Relaxed structures: amorphous SiO2/HfO2 with an oxide layer of 75% Tb and 25% Th

Each slab has the added oxide between SiO2 below and HfO2 above. Learned potentials melted, quenched and relaxed it. DFT then relaxed only its middle, for up to 12 steps.

A slab (Hf24O109Si24Tb6Th2), relaxed in r2SCAN:
165
Lattice="10.5 0 0 0 10.5 0 0 0 29" pbc="T T F"
O 4.976 3.59 5.212
O 7.311 4.863 5.263
O 5.118 6.359 5.272
O 6.064 8.851 5.324
O 5.819 0.955 5.413
O 8.28 0.032 5.544
O 8.697 2.614 5.518
O 0.345 1.408 5.59
O 3.318 1.573 5.69
Si 5.746 4.946 5.728
O 3.46 8.271 5.927
Si 6.719 10.214 5.949
Si 4.845 2.131 5.964
O 9.864 5.05 6.021
Si 5.002 7.804 6.002
Si 9.296 1.217 6.094
Si 8.514 4.124 6.075
Si 1.825 1.175 6.268
O 1.703 10.051 6.273
O 1.164 7.209 6.479
Si 2.095 8.552 6.754
Si 0.31 5.913 7.053
O 5.679 4.941 7.361
O 5.481 2.404 7.474
O 1.847 2.175 7.556
O 7.958 3.794 7.572
O 5.318 7.782 7.601
O 6.62 9.999 7.586
O 9.252 0.925 7.723
O 1.253 4.799 7.785
Si 6.4 3.652 8.045
O 9.771 6.56 8.078
O 2.117 8.838 8.352
Si 1.799 3.466 8.534
Si 5.643 9.071 8.535
O 3.361 3.8 8.838
O 8.858 8.914 8.752
O 4.357 10.012 8.853
Si 9.062 0.006 9.034
Si 9.571 7.575 9.318
O 5.941 3.653 9.624
Si 2.061 8.11 9.788
O 1.018 3.137 9.917
O 2.729 6.602 9.882
O 10.375 0.135 9.997
O 7.847 0.682 9.953
O 0.481 7.825 10.015
Si 4.352 3.577 10.074
O 6.271 8.755 10.072
O 8.576 7.117 10.523
Tb 5.363 0.518 10.608
O 9.881 5.024 10.663
O 4.035 2.169 10.795
O 2.76 9.004 10.889
O 9.155 2.68 11.13
Si 10.481 3.604 11.084
O 3.85 4.579 11.266
Si 3.427 6.18 11.287
O 4.875 6.908 11.274
Si 8.182 1.432 11.44
Si 5.752 8.19 11.54
Si 0.103 0.071 11.606
Si 9.055 6.018 11.617
O 1.385 0.927 12.05
O 6.747 1.53 12.075
O 9.162 0.442 12.287
O 7.718 5.367 12.305
O 0.421 9.146 12.282
O 5.069 9.469 12.31
O 0.788 3.759 12.478
Tb 2.698 2.581 12.606
O 2.529 6.408 12.579
O 6.855 7.78 12.695
O 10.027 6.513 12.819
Tb 2.669 9.651 12.911
Si 6.94 6.246 13.433
O 5.41 5.839 13.764
O 3.445 0.988 13.869
Hf 10.285 8.199 13.911
Tb 1.48 5.312 14.114
O 1.603 8.804 14.618
O 2.574 3.371 14.708
O 7.804 6.48 14.742
O 8.74 9.039 14.735
Th 6.458 9.49 14.766
Si 4.784 6.028 15.303
O 3.159 6.279 15.287
O 0.239 6.866 15.46
O 5.373 0.661 15.633
Hf 3.399 1.785 15.771
O 5.335 7.547 15.758
O 5.312 4.703 16.047
O 2.143 0.406 16.459
Tb 8.686 7.282 16.506
Th 2.013 7.909 16.678
O 7.067 9.149 16.849
O 4.474 2.448 17.559
O 1.948 2.732 17.663
O 7.127 2.681 17.747
O 1.853 5.881 17.729
O 7.088 6.072 17.693
O 4.485 9.368 17.734
O 10.358 9.523 17.672
Tb 6.025 0.749 17.829
O 9.949 2.543 17.82
O 9.692 5.724 17.773
Hf 0.778 0.934 17.934
Hf 5.957 4.313 17.948
O 4.509 6.208 17.948
Hf 5.834 7.771 17.999
Hf 0.684 4.303 18.257
O 2.368 8.014 19.002
O 7.667 7.982 19.048
O 7.761 0.567 19.175
O 2.282 0.703 19.263
Hf 8.525 2.51 19.278
Hf 3.369 2.572 19.289
Hf 8.573 6.029 19.399
Hf 3.191 6.072 19.37
Hf 9.109 9.465 19.356
Hf 3.532 9.606 19.46
O 7.464 4.328 19.552
O 4.728 4.199 19.658
O 2.178 4.274 19.68
O 4.794 0.829 19.787
O 10.192 0.771 19.79
O 9.994 4.264 19.869
O 10.006 7.698 19.904
O 4.876 7.871 19.864
O 3.65 2.527 21.481
O 8.901 2.523 21.48
O 3.653 6.02 21.476
O 8.9 6.025 21.476
O 3.65 9.536 21.473
O 8.899 9.535 21.472
O 0.926 2.525 21.679
O 6.176 2.522 21.67
O 0.923 6.022 21.673
O 6.174 6.018 21.677
O 0.923 9.527 21.669
O 6.173 9.521 21.673
Hf 5.057 0.772 21.962
Hf 10.307 0.775 21.964
Hf 5.057 4.269 21.967
Hf 10.309 4.272 21.968
Hf 5.063 7.77 21.963
Hf 10.31 7.775 21.96
Hf 2.394 2.523 23.067
Hf 7.641 2.519 23.062
Hf 2.395 6.022 23.058
Hf 7.645 6.019 23.061
Hf 2.394 9.527 23.057
Hf 7.645 9.524 23.058
O 3.683 0.775 23.435
O 8.932 0.772 23.437
O 3.685 4.274 23.439
O 8.933 4.274 23.436
O 3.687 7.776 23.428
O 8.937 7.776 23.429
O 1.241 0.772 23.491
O 6.49 0.772 23.488
O 1.245 4.276 23.493
O 6.493 4.268 23.492
O 1.248 7.775 23.482
O 6.498 7.77 23.488

A slab (Hf24O109Si24Tb6Th2), relaxed in r2SCAN:
165
Lattice="10.5 0 0 0 10.5 0 0 0 30" pbc="T T F"
O 4.485 0.013 5.075
O 4.401 7.62 5.138
O 4.502 2.638 5.622
O 2.312 8.982 5.715
Si 3.951 9.093 5.674
O 3.802 5.15 5.817
Si 5.057 1.201 6.072
O 6.688 1.162 6.237
O 2.048 3.235 6.45
Si 4.222 6.594 6.419
Si 3.596 3.694 6.466
O 0.42 6.954 6.852
Si 1.615 8.083 6.925
O 8.996 0.065 7.124
O 10.227 4.294 7.075
O 4.698 9.013 7.138
O 5.656 6.439 7.161
O 2.917 7.122 7.333
O 8.428 6.353 7.351
Si 0.862 3.185 7.55
Si 7.608 0.792 7.553
O 4.47 0.941 7.59
Si 9.959 5.845 7.591
O 0.477 1.61 7.733
O 0.916 9.347 7.726
Si 10.395 0.1 7.987
O 4.059 3.789 8.013
Si 6.963 6.134 8.053
O 6.933 4.547 8.344
Si 5.059 10.08 8.286
O 8.03 2.126 8.425
O 6.671 10.283 8.452
O 1.39 3.783 8.977
O 10.366 5.909 9.164
Si 7.566 3.389 9.281
O 6.909 7.175 9.3
Si 4.508 3.308 9.543
O 9.951 0.008 9.573
O 4.354 9.548 9.601
O 6.093 2.953 9.899
O 9.056 3.854 9.861
Si 0.104 4.456 9.857
O 3.758 1.97 10.162
O 4.02 4.467 10.56
Si 6.846 7.172 10.901
Si 9.623 0.107 11.167
Si 4.657 9.333 11.15
O 0.717 4.604 11.33
O 6.003 5.831 11.318
O 5.936 8.409 11.483
Si 3.916 1.481 11.699
O 9.683 1.665 11.665
O 8.172 6.91 11.716
O 5.055 0.271 11.812
Si 4.465 5.431 11.769
O 3.373 6.571 11.79
O 3.3 8.925 11.849
O 8.422 9.718 11.771
O 0.394 9.91 11.988
O 7.772 3.329 12.207
O 2.521 0.967 12.319
O 1.129 7.13 12.419
O 4.529 2.625 12.632
Si 0.757 5.533 12.629
Si 2.665 7.75 12.801
Si 8.822 2.338 12.906
Si 1.42 0.048 13.088
Tb 9.54 8.063 13.079
Tb 7.378 5.126 13.178
O 9.741 5.693 13.234
O 4.803 5.085 13.32
O 8.243 1.059 13.729
Tb 6.727 9.976 13.75
O 1.656 4.935 13.833
O 1.914 9.138 13.78
Si 4.823 2.565 14.223
O 9.511 3.142 14.179
O 3.279 7.262 14.25
O 0.793 0.885 14.299
O 7.708 8.073 14.268
O 6.255 3.24 14.589
O 4.833 1.001 14.656
Hf 3.501 5.397 15.008
O 3.595 3.273 15.056
O 10.463 7.46 15.27
Th 10.302 5.067 15.472
O 7.864 5.346 15.479
O 5.478 8.9 15.554
Tb 9.243 1.326 15.759
O 7.287 0.22 15.899
Tb 2.283 1.511 15.938
O 5.254 5.555 16.09
Tb 6.809 7.343 16.154
Th 1.822 8.373 16.167
O 2.097 6.104 16.285
Hf 6.575 3.988 16.395
Hf 5.382 0.127 16.529
O 0.679 3.035 16.499
O 3.32 10.188 16.58
O 0.544 0.119 16.84
O 8.306 3.053 17.031
O 5.338 2.296 17.166
O 10.278 5.13 17.783
O 2.656 2.159 18.076
O 3.008 4.645 18.124
O 8.667 0.54 18.349
Hf 1.21 3.643 18.342
O 7.792 6.887 18.268
O 0.063 8.31 18.273
O 6.38 4.205 18.549
O 5.888 9.94 18.48
O 2.921 8.139 18.585
Hf 4.317 3.139 18.683
O 5.086 6.892 18.704
Hf 10.483 10.281 18.709
Hf 9.676 6.633 18.933
Hf 8.282 3.095 19.013
Hf 3.065 6.277 19.335
O 10.216 2.565 19.504
Hf 4.638 8.736 19.57
Hf 6.518 5.955 19.728
O 8.505 4.912 19.906
O 1.062 5.907 19.858
Hf 7.449 10.227 19.855
O 7.197 1.803 20.128
O 4.444 4.907 20.181
O 1.986 3.337 20.294
O 1.17 0.241 20.366
O 9.275 9.638 20.356
O 4.588 2.341 20.532
O 6.672 8.259 20.509
O 4.206 10.206 20.809
O 9.639 7.224 20.985
O 3.705 7.433 21.061
Hf 0.726 2.091 21.312
Hf 3.431 3.816 21.657
Hf 0.372 5.65 21.832
O 6.682 5.906 21.823
Hf 0.171 9.127 21.829
Hf 6.069 2.049 21.885
O 6.906 0.011 21.981
O 2.361 5.381 22.125
Hf 3.265 0.29 22.36
O 10.455 3.715 22.407
Hf 8.127 7.333 22.442
O 10.413 0.547 22.503
O 2.513 2.218 22.533
O 5.147 3.842 22.635
O 7.935 2.422 22.698
O 1.979 9.345 22.664
O 0.893 7.256 22.912
Hf 2.984 7.414 22.916
O 9.191 5.755 23.148
O 9.069 9.012 23.059
O 4.981 1.033 23.184
Hf 8.703 0.671 23.619
O 4.101 9.146 23.616
Hf 6.021 9.598 23.598
Hf 5.788 5.555 23.658
Hf 8.827 3.798 23.833
O 6.586 7.626 23.768
O 4.034 6.287 24.16
O 7.173 4.556 24.632
O 9.425 2.142 24.737
O 7.261 10.479 24.788

A slab (Hf24O109Si24Tb6Th2), relaxed in r2SCAN:
165
Lattice="10.5 0 0 0 10.5 0 0 0 29" pbc="T T F"
O 0.985 2.749 5.014
O 1.237 5.369 5.141
O 4.037 5.784 5.212
O 2.121 0.061 5.388
O 10.129 0.573 5.389
O 2.299 7.861 5.366
O 9.185 4.072 5.597
Si 1.067 1.28 5.723
Si 0.334 4.105 5.711
O 6.572 4.59 5.7
Si 2.515 6.272 5.689
O 8.583 8.67 5.693
O 7.373 2.01 5.776
O 6.233 7.219 5.76
Si 5.492 5.781 6.026
Si 7.741 3.559 6.228
O 6.373 9.893 6.233
Si 1.964 9.177 6.263
Si 9.562 9.841 6.301
Si 7.108 8.425 6.392
Si 7.122 0.737 6.791
O 0.416 9.106 6.813
O 8.574 0.166 7.318
O 1.441 1.63 7.292
O 0.587 4.054 7.312
O 2.531 6.176 7.306
O 5.068 5.57 7.586
O 2.905 9.26 7.589
O 7.752 3.458 7.883
O 3.155 3.699 7.857
O 6.284 1.317 8.048
Si 1.657 3.068 8.028
O 7.347 8.009 7.952
Si 3.575 5.255 8.141
Si 6.843 2.596 8.912
Si 3.086 9.495 9.153
O 9.2 6.851 9.434
Si 7.669 7.379 9.375
O 4.185 0.147 9.598
O 1.333 2.816 9.626
O 5.885 3.664 9.662
O 3.379 5.557 9.693
O 6.617 6.237 9.706
O 1.706 9.972 9.838
O 1.234 7.197 9.91
O 3.598 8.143 9.882
O 7.667 1.879 10.14
Si 10.414 6.446 10.424
O 7.476 8.608 10.437
O 0.356 4.924 10.517
Si 2.752 6.866 10.451
Si 6.37 4.925 10.627
Si 0.933 3.5 11.085
O 7.911 4.543 11.102
Si 4.42 0.322 11.194
Si 1.59 10.185 11.438
Si 7.112 1.522 11.604
O 5.459 1.512 11.664
O 5.146 9.466 11.722
O 0.322 0.56 11.849
O 5.419 5.194 11.835
Si 6.695 9.083 11.779
O 2.987 0.46 11.926
O 10.031 3.053 11.905
O 9.895 6.888 11.922
O 7.558 0.02 12.029
O 2.754 6.502 11.999
O 2.072 3.41 12.225
Si 8.667 3.816 12.318
O 1.355 8.844 12.304
Tb 9.562 9.189 12.544
O 7.639 2.552 12.761
O 7.144 8.197 12.979
Tb 3.661 4.804 13.192
O 8.91 4.967 13.477
Si 9.931 6.309 13.518
Tb 1.08 1.296 13.953
O 0.913 6.102 14.02
O 4.425 6.925 13.955
Tb 6.483 6.385 14.222
O 9.206 7.55 14.236
O 9.758 10.368 14.247
O 5.716 4.302 14.305
Th 2.474 7.785 14.313
O 2.256 10.027 14.672
Tb 5.848 2.291 14.843
O 3.646 1.928 15.44
O 3.211 4.856 15.422
O 0.165 2.147 15.645
O 7.228 0.936 15.921
Th 8.689 9.351 15.911
O 7.035 7.514 16.095
O 3.471 8.128 16.339
Tb 3.281 10.397 16.532
O 10.483 8.262 16.574
Hf 3.515 3.517 16.699
O 5.659 3.004 16.922
O 1.613 3.583 17.493
Hf 0.083 2.183 17.555
O 5.205 0.435 17.732
O 9.074 0.424 17.729
O 1.588 0.681 17.735
Hf 6.996 1.752 17.792
O 8.673 2.995 17.767
O 5.221 5.749 17.789
O 8.797 5.802 17.895
O 1.76 6.323 18.042
Hf 6.985 6.921 17.99
Hf 3.683 7.168 18.067
Hf 10.364 7.182 18.218
O 8.383 8.367 18.381
O 5.534 8.15 18.757
O 3.178 9.011 18.786
O 3.611 3.641 18.914
Hf 1.727 4.646 19.315
O 6.843 3.286 19.438
O 0.056 3.456 19.421
Hf 8.736 4.368 19.366
O 0.236 8.775 19.409
Hf 5.075 9.992 19.42
Hf 5.287 4.559 19.495
Hf 8.967 9.971 19.466
Hf 1.715 10.237 19.497
O 7.036 0.407 19.698
O 7.02 5.876 19.876
O 10.478 5.92 19.931
O 3.555 5.999 19.933
O 3.488 0.686 20.009
O 10.483 0.781 19.965
O 1.748 4.746 21.576
O 5.257 4.751 21.572
O 8.755 4.75 21.578
O 1.75 9.994 21.574
O 5.259 9.998 21.572
O 8.76 9.997 21.567
O 1.753 2.018 21.774
O 5.255 2.022 21.764
O 8.754 2.025 21.765
O 1.763 7.271 21.771
O 5.262 7.274 21.762
O 8.765 7.272 21.77
Hf 0.001 0.904 22.057
Hf 3.505 0.907 22.059
Hf 7.007 0.906 22.053
Hf 0.011 6.155 22.064
Hf 3.511 6.157 22.057
Hf 7.011 6.157 22.058
Hf 1.753 3.489 23.159
Hf 5.256 3.491 23.153
Hf 8.754 3.49 23.159
Hf 1.763 8.74 23.159
Hf 5.264 8.739 23.154
Hf 8.764 8.743 23.155
O 0.005 4.779 23.536
O 3.504 4.781 23.525
O 7.002 4.783 23.531
O 0.006 10.029 23.528
O 3.508 10.031 23.527
O 7.016 10.031 23.523
O 0 2.338 23.586
O 3.507 2.342 23.584
O 7.003 2.34 23.582
O 0.016 7.587 23.591
O 3.518 7.59 23.586
O 7.011 7.59 23.584

A slab (Hf24O109Si24Tb6Th2), relaxed in r2SCAN:
165
Lattice="10.5 0 0 0 10.5 0 0 0 29" pbc="T T F"
O 3.092 10.142 5.145
O 5.09 1.649 5.163
O 2.459 2.173 5.178
O 7.808 2.2 5.428
O 2.63 7.328 5.452
Si 3.602 1.123 5.648
O 10.441 2.784 5.743
O 6.095 4.151 5.689
O 2.141 4.635 5.836
O 9.418 0.23 5.906
Si 6.279 2.517 5.88
O 0.182 6.115 5.898
Si 3.26 8.761 5.995
Si 1.507 3.139 6.075
Si 9.194 1.832 6.204
Si 1.749 6.162 6.228
O 4.846 8.746 6.219
O 8.343 5.433 6.335
O 9.32 8.074 6.463
O 6.265 6.781 6.635
Si 6.777 5.261 6.68
Si 9.443 6.507 6.834
O 7.219 9.412 6.758
Si 8.832 9.543 6.859
Si 6.088 8.315 7.125
O 3.617 1.126 7.279
O 6.202 2.205 7.478
O 2.619 8.9 7.473
O 1.699 2.822 7.67
O 8.988 1.961 7.829
O 1.749 6.509 7.836
O 6.53 4.688 8.18
Si 3.077 2.262 8.306
O 4.138 3.494 8.406
O 9.324 9.931 8.357
O 9.465 6.393 8.466
Si 2.61 7.685 8.548
Si 5.746 3.326 8.556
O 5.972 8.357 8.758
O 3.969 6.852 8.861
Si 9.127 0.915 9.052
O 2.801 1.234 9.595
Si 5.31 7.212 9.764
O 10.316 1.572 9.933
O 2.3 8.733 9.853
O 8.585 4.569 10.015
Si 9.617 5.803 9.956
O 7.916 0.74 10.147
O 6.214 3.222 10.08
O 6.263 5.976 10.223
O 0.645 5.614 10.364
Si 2.584 10.322 10.459
Si 7.05 4.569 10.594
O 4.826 7.818 11.138
O 9.149 6.865 11.186
O 1.249 0.063 11.367
Si 0.298 1.349 11.452
O 3.754 10.201 11.551
Si 8.01 0.296 11.705
O 8.037 9.182 11.825
O 0.946 2.665 12.139
O 7.184 4.317 12.131
O 9.48 0.87 12.346
Tb 0.91 6.466 12.296
Si 8.601 7.797 12.445
Hf 3.895 8.536 12.684
O 7.006 0.875 12.792
O 2.671 4.606 13.097
O 9.97 8.028 13.279
Si 1.969 3.067 13.366
O 7.505 7.08 13.413
O 2.105 8.041 13.364
O 3.05 1.936 13.543
O 10.148 5.133 13.549
O 4.536 6.589 13.595
Tb 5.095 1.42 13.859
O 5.214 3.925 13.9
Si 4.059 5.086 13.936
Tb 7.907 4.848 13.957
O 4.995 9.505 13.997
O 1.064 3.317 14.717
Th 8.608 0.8 14.888
O 7.136 2.602 15.023
Si 0.257 4.711 15.021
Tb 0.597 8.018 15.218
Th 5.973 7.831 15.263
O 3.904 5.017 15.57
O 1.229 5.878 15.557
O 7.379 9.556 15.685
O 6.785 5.58 15.796
O 9.389 4.618 15.894
O 4.673 2.011 16.023
Hf 5.631 3.776 16.011
O 10.077 9.812 16.078
O 9.148 7.295 16.19
O 9.609 2.028 16.334
O 3.876 8.101 16.276
Hf 8.394 5.742 17.314
Tb 2.83 5.751 17.325
Hf 8.661 8.93 17.361
O 7.106 3.72 17.619
O 6.898 7.561 17.552
O 1.517 7.686 17.597
Tb 3.299 2.189 17.72
O 1.794 3.813 17.672
O 2.263 0.196 17.791
O 7.724 0.499 17.863
O 4.584 4.227 17.921
Hf 8.67 2.382 17.975
Hf 3.268 8.866 17.957
O 9.464 4.32 18.518
O 9.256 7.055 18.676
O 5.01 9.561 18.681
O 4.085 7.102 18.806
O 10.097 9.461 18.823
O 4.95 1.937 19.169
O 10.159 1.923 19.2
Hf 0.943 0.376 19.317
Hf 6.315 0.43 19.32
Hf 0.722 3.806 19.302
Hf 5.954 3.768 19.309
Hf 5.948 7.548 19.317
Hf 0.521 7.56 19.333
O 1.53 5.716 19.666
O 6.798 5.676 19.667
O 2.067 2.176 19.822
O 7.374 2.27 19.839
O 2.009 9.097 19.853
O 7.227 9.122 19.883
O 0.784 0.427 21.457
O 6.034 0.422 21.468
O 0.78 3.922 21.457
O 6.029 3.917 21.471
O 0.782 7.424 21.459
O 6.031 7.413 21.47
O 3.313 0.421 21.652
O 8.562 0.42 21.662
O 3.309 3.926 21.655
O 8.556 3.917 21.67
O 3.311 7.424 21.654
O 8.56 7.419 21.665
Hf 2.196 2.173 21.936
Hf 2.195 5.674 21.938
Hf 2.196 9.174 21.939
Hf 7.445 2.167 21.957
Hf 7.445 5.668 21.957
Hf 7.448 9.169 21.952
Hf 4.78 0.42 23.049
Hf 10.037 0.421 23.047
Hf 10.037 3.918 23.049
Hf 10.035 7.42 23.049
Hf 4.778 3.921 23.051
Hf 4.778 7.42 23.051
O 0.832 2.173 23.414
O 6.075 2.167 23.429
O 0.831 5.671 23.415
O 6.076 5.666 23.429
O 0.83 9.175 23.413
O 6.074 9.17 23.42
O 3.633 2.172 23.465
O 8.89 2.167 23.482
O 3.633 5.674 23.47
O 8.891 5.671 23.479
O 3.632 9.172 23.473
O 8.889 9.171 23.479

A slab (Hf24O109Si24Tb6Th2), relaxed in r2SCAN:
165
Lattice="10.5 0 0 0 10.5 0 0 0 29" pbc="T T F"
O 4.387 8.602 5.312
O 2.157 7.042 5.452
O 7.006 9.18 5.477
O 1.742 9.541 5.53
O 4.971 0.527 5.723
O 9.665 8.575 5.74
Si 2.89 8.423 5.888
Si 5.517 9.542 6.029
O 10.315 5.756 6.132
O 5.868 2.868 6.167
O 2.182 4.626 6.192
O 7.888 6.806 6.236
O 10.125 0.453 6.26
O 8.047 4.34 6.337
Si 8.16 8.385 6.311
Si 0.329 9.527 6.35
Si 1.388 6 6.429
O 3.144 2.26 6.475
Si 4.702 1.822 6.634
O 0.4 2.81 6.651
Si 8.85 5.644 6.801
Si 1.938 3.24 6.955
Si 7.188 3.207 7.059
Si 9.874 1.693 7.232
O 8.286 2.009 7.214
O 3.113 8.473 7.505
O 5.635 9.435 7.642
O 8.072 8.752 7.905
O 0.643 9.047 7.888
O 1.496 6.551 7.961
O 4.987 1.571 8.226
O 8.966 5.626 8.424
Si 1.843 8.073 8.429
O 1.97 3.516 8.54
O 6.578 3.609 8.528
O 10.328 1.296 8.716
Si 6.776 9.222 8.769
O 7.711 0.065 9.338
Si 5.486 2.691 9.319
Si 9.25 0.477 9.744
O 4.267 3.664 9.786
Si 2.701 3.879 9.914
O 2.32 8.498 9.859
Si 9.267 5.855 9.991
O 10.162 7.205 10.137
O 6.053 8.7 10.115
O 10.017 9.726 10.438
O 2.258 5.365 10.451
O 10.179 4.655 10.607
O 5.998 2.036 10.677
O 9.165 1.543 10.938
O 7.93 5.986 10.919
O 1.875 3.18 11.223
Si 10.207 8.37 11.263
Si 2.533 9.117 11.321
Si 1.083 4.682 11.412
O 2.432 0.157 11.604
Si 5.518 9.05 11.656
O 3.93 8.417 11.845
O 7.355 3.725 11.915
O 1.219 8.375 12.025
O 5.493 0.029 12.187
Si 6.423 2.424 12.192
Si 7.629 5.232 12.351
Si 9.146 1.57 12.529
O 9.318 8.005 12.515
O 6.257 8.085 12.703
O 7.593 1.489 12.943
O 10.119 2.784 12.916
O 1.058 5.263 12.887
Tb 1.616 1.502 13.128
O 9.929 0.331 13.332
O 6.376 5.676 13.326
O 5.417 2.639 13.422
O 8.871 5.414 13.399
Tb 4.535 7.144 13.92
Tb 0.719 7.276 13.994
Tb 7.875 7.638 14.127
Tb 5.883 0.441 14.395
Hf 10.306 4.192 14.486
O 7.798 9.83 14.623
O 1.411 2.995 14.833
Si 9.381 10.131 14.791
O 2.084 0.29 14.877
O 4.872 8.992 14.901
O 2.564 7.691 15.047
O 9.932 8.643 15.034
Th 6.515 4.178 15.399
O 0.535 5.714 15.518
O 8.826 3.459 15.563
O 5.176 6.271 15.844
O 6.851 1.754 15.889
O 7.948 6.293 15.932
Hf 3.22 9.548 15.936
O 9.765 0.665 15.957
O 4.463 0.678 16.235
O 4.846 3.461 16.448
Th 1.872 1.992 16.837
Hf 8.604 1.925 17.037
Tb 1.919 6.306 17.156
Hf 5.463 1.835 17.582
O 10.406 7.582 17.593
O 3.563 8.252 17.591
O 6.893 8.45 17.62
O 7.162 3.356 17.713
O 1.855 4.181 17.68
Hf 5.205 7.044 17.685
Hf 8.387 7.014 17.654
O 10.335 2.584 17.845
O 2.37 10.397 17.751
O 7.576 0.717 18.322
O 3.579 2.274 18.311
O 3.889 5.751 18.397
O 6.712 6.036 18.523
O 9.117 5.565 18.93
O 5.142 0.245 19.016
Hf 0.118 4.091 19.249
Hf 3.487 9.549 19.249
Hf 3.42 4.016 19.262
Hf 6.883 9.623 19.29
Hf 7.24 4.346 19.428
O 1.183 5.901 19.368
Hf 0.124 7.559 19.523
O 8.665 8.307 19.748
O 5.385 3.423 19.777
O 5.195 8.322 19.753
O 8.822 3.2 19.926
O 1.806 8.51 19.878
O 1.724 3.115 19.976
O 0.014 4.396 21.511
O 3.515 4.397 21.512
O 7.017 4.393 21.511
O 0.023 9.647 21.507
O 3.522 9.642 21.507
O 7.016 9.646 21.51
O 0.015 1.871 21.705
O 3.518 1.869 21.698
O 7.013 1.868 21.702
O 0.012 7.119 21.706
O 3.516 7.117 21.708
O 7.02 7.115 21.699
Hf 1.766 2.986 21.991
Hf 5.265 2.988 21.993
Hf 8.764 2.986 21.993
Hf 1.765 8.233 21.99
Hf 5.269 8.234 21.992
Hf 8.765 8.236 21.99
Hf 0.017 0.398 23.091
Hf 3.518 0.398 23.089
Hf 7.015 0.4 23.093
Hf 0.011 5.648 23.096
Hf 3.513 5.647 23.098
Hf 7.016 5.649 23.095
O 1.77 1.544 23.514
O 5.263 1.549 23.521
O 8.764 1.548 23.52
O 1.763 4.352 23.467
O 5.263 4.356 23.468
O 8.764 4.356 23.466
O 1.759 6.794 23.52
O 5.268 6.797 23.519
O 8.762 6.8 23.526
O 1.77 9.602 23.462
O 5.269 9.605 23.464
O 8.77 9.609 23.459
